Relaxed structures from a DFT study of gaseous Zr(OtBu)3; name: tris(tert-butoxo)zirconium

They can include metastable forms and fragments. An ion may have rearranged or come apart. Learned potentials proposed many of the starting structures.

The neutral form of Zr(OtBu)3 (12 C, 27 H, 3 O and 1 Zr atoms, doublet), relaxed in ωB97X-D3(BJ):
43
pbc="F F F"
Zr -0.07 -0.016 -0.025
C 1.494 -1.306 -3.543
C 1.071 -2.148 -2.336
C -0.047 -3.122 -2.72
C 2.27 -2.903 -1.754
O 0.573 -1.277 -1.339
H 2.274 -0.587 -3.248
H 1.891 -1.939 -4.352
H 0.632 -0.742 -3.932
H -0.917 -2.567 -3.104
H -0.365 -3.7 -1.838
H 0.291 -3.826 -3.497
H 1.961 -3.479 -0.868
H 2.697 -3.599 -2.493
H 3.054 -2.192 -1.45
C -0.251 -0.106 4.063
C -0.812 -1.106 3.048
C -0.141 -2.473 3.205
C -2.331 -1.229 3.193
O -0.532 -0.621 1.75
H 0.837 0.001 3.928
H -0.717 0.881 3.92
H -0.444 -0.437 5.096
H -0.329 -2.897 4.204
H -0.528 -3.174 2.449
H 0.948 -2.379 3.065
H -2.605 -1.604 4.192
H -2.807 -0.246 3.046
H -2.73 -1.923 2.438
C -0.987 3.909 0.468
C -0.285 3.247 -0.722
C 1.131 3.803 -0.894
C -1.1 3.435 -2.005
O -0.186 1.861 -0.462
H -1.991 3.479 0.602
H -1.09 4.996 0.316
H -0.41 3.739 1.39
H 1.637 3.297 -1.731
H 1.719 3.633 0.021
H 1.11 4.885 -1.1
H -2.105 3.001 -1.883
H -1.208 4.503 -2.254
H -0.603 2.928 -2.847

The cation of Zr(OtBu)3 (12 C, 27 H, 3 O and 1 Zr atoms, charge +1, singlet), relaxed in ωB97X-D3(BJ):
43
pbc="F F F"
Zr -1.454 -0.23 -0.035
C 0.559 -1.318 -3.299
C 0.164 -2.203 -2.12
C -0.63 -3.426 -2.571
C 1.374 -2.594 -1.276
O -0.712 -1.422 -1.27
H 1.09 -0.419 -2.949
H 1.225 -1.866 -3.981
H -0.332 -1.006 -3.866
H -1.524 -3.123 -3.136
H -0.941 -4.029 -1.705
H -0.01 -4.058 -3.225
H 1.061 -3.185 -0.401
H 2.072 -3.203 -1.87
H 1.912 -1.698 -0.929
C -0.403 0.465 3.816
C -0.057 -0.71 2.907
C 1.409 -0.683 2.481
C -0.436 -2.048 3.535
O -0.848 -0.566 1.701
H -0.166 1.42 3.321
H -1.472 0.455 4.076
H 0.177 0.408 4.749
H 2.064 -0.79 3.358
H 1.627 -1.509 1.787
H 1.652 0.272 1.989
H 0.138 -2.21 4.459
H -1.507 -2.068 3.79
H -0.218 -2.877 2.844
C 0.515 2.622 -1.862
C -0.561 2.841 -0.802
C -1.68 3.746 -1.311
C 0.03 3.353 0.509
O -1.156 1.549 -0.525
H 1.293 1.937 -1.489
H 0.997 3.577 -2.118
H 0.077 2.2 -2.778
H -2.469 3.854 -0.551
H -2.123 3.336 -2.231
H -1.282 4.747 -1.537
H 0.804 2.663 0.88
H 0.495 4.339 0.359
H -0.754 3.455 1.275

The anion of Zr(OtBu)3 (12 C, 27 H, 3 O and 1 Zr atoms, charge -1, singlet), relaxed in ωB97X-D3(BJ):
43
pbc="F F F"
Zr -0.057 -0.036 -0.076
C 1.541 -1.342 -3.516
C 1.113 -2.218 -2.33
C 0.022 -3.206 -2.77
C 2.324 -2.981 -1.774
O 0.599 -1.4 -1.325
H 2.301 -0.616 -3.184
H 1.958 -1.946 -4.341
H 0.673 -0.777 -3.891
H -0.857 -2.649 -3.131
H -0.296 -3.816 -1.91
H 0.381 -3.876 -3.571
H 2.015 -3.591 -0.91
H 2.773 -3.643 -2.536
H 3.084 -2.264 -1.426
C -0.3 -0.041 4.037
C -0.869 -1.034 3.013
C -0.188 -2.401 3.172
C -2.387 -1.174 3.198
O -0.615 -0.549 1.731
H 0.781 0.082 3.87
H -0.778 0.944 3.905
H -0.47 -0.382 5.073
H -0.356 -2.827 4.177
H -0.583 -3.102 2.418
H 0.895 -2.296 3.002
H -2.639 -1.558 4.202
H -2.871 -0.195 3.057
H -2.791 -1.861 2.438
C -0.865 3.78 0.583
C -0.272 3.232 -0.724
C 1.106 3.859 -0.98
C -1.216 3.53 -1.898
O -0.122 1.851 -0.608
H -1.84 3.302 0.775
H -1.005 4.875 0.542
H -0.196 3.537 1.424
H 1.536 3.446 -1.906
H 1.786 3.609 -0.151
H 1.041 4.958 -1.076
H -2.189 3.045 -1.721
H -1.372 4.616 -2.029
H -0.796 3.116 -2.828
